Relaxed structures from a DFT study of a free-standing (110) film of 4 cation layers cut from monoclinic (P21/c) ZrO2; bare

They can include metastable forms, forms that only their symmetry keeps from distorting, and reference structures, such as a clean host or a free molecule. Many lattices were held, and may come from another functional. Learned potentials proposed many of the starting structures, and made any amorphous part.

A film (16 O and 8 Zr atoms), relaxed in r2SCAN+rVV10:
24
Lattice="5.2913 0 0 -0.8144 7.2829 0 0 0 19.7" pbc="T T F"
O 0.546 2.03 7.026
O 3.328 2.073 6.999
O 2.29 6.308 7.107
O -0.42 5.779 7.27
Zr 4.638 3.708 7.393
Zr 4.6 0.338 7.494
Zr 2.005 2.174 8.567
O 0.942 3.97 8.609
Zr 1.196 6.042 8.697
O 0.771 0.44 9.031
O 3.563 3.658 9.002
O 3.409 0.501 9.176
O 2.284 5.582 10.523
O 2.131 2.426 10.699
O -0.369 5.644 10.668
Zr 4.498 0.042 11.002
O 4.752 2.114 11.091
Zr 3.688 3.91 11.133
Zr 1.093 5.745 12.205
Zr 1.055 2.376 12.307
O 0.823 0.305 12.429
O 2.59 7.057 12.592
O 2.365 4.011 12.701
O -0.144 4.053 12.673
